Relaxed structures from a DFT study of Y on C's site in C (Fd-3m)

They can include metastable forms, forms that only their symmetry keeps from distorting, and reference structures, such as a clean host or a free molecule. Many lattices were held, and may come from another functional. Learned potentials proposed many of the starting structures, and made any amorphous part.

A supercell with the defect (215 C and 1 Y atoms, charge -1), relaxed in r2SCAN:
216
Lattice="0 0 10.6793 0 -10.6793 0 10.6793 0 0" pbc="T T T"
C 4.005 -10.234 0.448
C 2.226 -8.455 0.444
C 0.445 -6.674 0.444
C 4.002 -6.671 0.448
C 2.229 -4.898 0.448
C 5.781 -4.892 0.448
C 9.345 -4.895 0.448
C 4.008 -3.119 0.448
C 7.565 -3.116 0.444
C 5.784 -1.335 0.444
C 0.497 -10.27 0.499
C 7.516 -10.199 0.494
C 5.765 -8.445 0.454
C 9.309 -8.406 0.494
C 7.555 -6.655 0.454
C 0.456 -3.137 0.456
C 9.38 -1.387 0.499
C 2.247 -1.345 0.456
C 3.119 -9.344 1.341
C 10.23 -9.349 1.345
C 1.333 -7.566 1.333
C 4.887 -7.559 1.34
C 3.114 -5.786 1.337
C 6.669 -5.777 1.34
C 10.235 -5.781 1.341
C 1.341 -4.014 1.341
C 4.896 -4.004 1.337
C 8.454 -4.009 1.341
C 3.124 -2.231 1.341
C 6.676 -2.223 1.333
C 4.891 -0.445 1.341
C 8.459 -0.441 1.345
C 6.63 -9.347 1.38
C 8.457 -7.52 1.38
C 10.232 -2.273 1.384
C 1.383 -0.443 1.384
C 5.76 -10.231 2.249
C 9.345 -10.235 2.233
C 0.445 -8.455 2.226
C 4.002 -8.451 2.228
C 7.555 -8.445 2.245
C 2.225 -6.675 2.224
C 5.782 -6.672 2.227
C 9.341 -6.65 2.249
C 0.449 -4.898 2.229
C 4.005 -4.895 2.226
C 7.561 -4.892 2.228
C 2.228 -3.118 2.228
C 5.785 -3.115 2.224
C 0.456 -1.346 2.248
C 4.008 -1.339 2.229
C 7.565 -1.335 2.226
C 2.251 -10.238 2.251
C 9.348 -3.141 2.251
C 1.341 -9.344 3.119
C 4.884 -9.345 3.126
C 8.451 -9.341 3.121
C 3.114 -7.563 3.114
C 6.669 -7.559 3.123
C 10.235 -7.559 3.118
C 1.337 -5.785 3.114
C 4.894 -5.784 3.116
C 8.455 -5.774 3.125
C 3.116 -4.006 3.116
C 6.673 -4.004 3.114
C 10.234 -4.016 3.127
C 1.341 -2.23 3.125
C 4.895 -2.226 3.114
C 8.454 -2.231 3.119
C 3.126 -0.445 3.127
C 6.669 -0.445 3.118
C 10.238 -0.448 3.122
C 0.448 -10.234 4.005
C 4.005 -10.235 4.004
C 7.562 -10.234 4.004
C 2.229 -8.451 4.001
C 5.781 -8.451 4.007
C 9.345 -8.452 4.004
C 0.449 -6.67 4.001
C 4.005 -6.673 4.004
C 7.561 -6.671 4.007
C 2.226 -4.895 4.005
C 5.783 -4.895 4.004
C 9.345 -4.895 4.004
C 0.448 -3.119 4.008
C 4.005 -3.116 4.005
C 7.561 -3.119 4.002
C 2.229 -1.338 4.008
C 5.78 -1.338 4.001
C 9.344 -1.338 4.005
C 3.126 -9.344 4.883
C 6.669 -9.344 4.891
C 10.238 -9.34 4.888
C 1.341 -7.558 4.886
C 4.896 -7.563 4.895
C 8.454 -7.559 4.891
C 3.116 -5.783 4.894
C 6.673 -5.786 4.895
C 10.234 -5.773 4.883
C 1.336 -4.003 4.896
C 4.893 -4.006 4.894
C 8.454 -4.016 4.883
C 3.113 -2.226 4.896
C 6.668 -2.231 4.886
C 10.234 -2.23 4.892
C 1.34 -0.445 4.892
C 4.883 -0.445 4.883
C 8.45 -0.448 4.888
C 2.25 -10.231 5.759
C 5.758 -10.238 5.758
C 9.344 -10.234 5.777
C 4.008 -8.451 5.78
C 7.565 -8.455 5.784
C 0.456 -8.443 5.762
C 2.228 -6.671 5.781
C 5.785 -6.675 5.785
C 9.348 -6.648 5.758
C 0.448 -4.891 5.781
C 4.005 -4.895 5.783
C 7.561 -4.898 5.78
C 2.224 -3.114 5.786
C 5.781 -3.118 5.781
C 9.341 -3.14 5.759
C 0.444 -1.333 5.785
C 4.001 -1.338 5.781
C 7.553 -1.345 5.762
C 1.382 -9.345 6.627
C 10.232 -7.515 6.626
C 8.455 -2.272 6.627
C 6.626 -0.443 6.626
C 4.891 -9.344 6.669
C 8.459 -9.349 6.666
C 3.124 -7.558 6.669
C 6.676 -7.566 6.676
C 1.341 -5.775 6.669
C 4.895 -5.785 6.673
C 8.454 -5.78 6.669
C 3.113 -4.003 6.673
C 6.668 -4.014 6.669
C 10.234 -4.008 6.669
C 1.332 -2.222 6.678
C 4.885 -2.23 6.669
C 3.118 -0.445 6.669
C 10.227 -0.438 6.666
C 7.51 -10.27 7.512
C 0.497 -10.194 7.512
C 9.38 -8.4 7.512
C 9.304 -1.387 7.512
C 4.005 -10.234 7.562
C 5.784 -8.455 7.565
C 2.247 -8.443 7.554
C 0.456 -6.652 7.554
C 4.008 -6.67 7.561
C 7.565 -6.674 7.565
C 2.229 -4.891 7.561
C 5.78 -4.898 7.561
C 9.344 -4.895 7.562
C 0.444 -3.115 7.566
C 4.001 -3.119 7.561
C 7.553 -3.137 7.554
C 2.225 -1.333 7.566
C 5.762 -1.346 7.553
C 10.489 -9.082 8.2
C 8.192 -0.7 8.2
C 3.121 -9.34 8.451
C 6.665 -9.349 8.459
C 4.891 -7.559 8.454
C 8.459 -7.555 8.459
C 1.383 -7.515 8.457
C 3.126 -5.773 8.455
C 6.669 -5.781 8.454
C 10.238 -5.778 8.451
C 1.34 -4.008 8.455
C 4.883 -4.016 8.455
C 8.45 -4.011 8.451
C 6.626 -2.273 8.456
C 3.118 -2.23 8.455
C 10.227 -2.234 8.461
C 1.344 -0.438 8.461
C 4.888 -0.449 8.451
Y 9.363 -10.253 9.325
C 2.233 -10.234 9.345
C 5.777 -10.235 9.344
C 4.005 -8.452 9.344
C 0.498 -8.4 9.308
C 5.76 -6.65 9.347
C 9.345 -6.667 9.344
C 2.251 -6.648 9.341
C 0.448 -4.894 9.345
C 4.005 -4.895 9.344
C 7.562 -4.895 9.344
C 2.25 -3.14 9.348
C 5.758 -3.141 9.341
C 9.344 -3.123 9.345
C 7.51 -1.388 9.309
C 4.005 -1.338 9.345
C 7.516 -8.406 9.38
C 0.497 -1.387 9.385
C 1.344 -9.349 10.23
C 4.889 -9.341 10.238
C 3.119 -7.559 10.235
C 10.23 -7.555 10.23
C 6.63 -7.52 10.232
C 1.341 -5.78 10.235
C 4.884 -5.774 10.234
C 8.451 -5.779 10.238
C 3.126 -4.016 10.235
C 6.669 -4.009 10.235
C 10.238 -4.011 10.239
C 1.382 -2.272 10.234
C 4.891 -2.231 10.235
C 8.459 -2.234 10.23
C 3.121 -0.448 10.239
C 6.665 -0.441 10.23
C 8.213 -9.103 10.476
C 10.489 -0.699 10.497
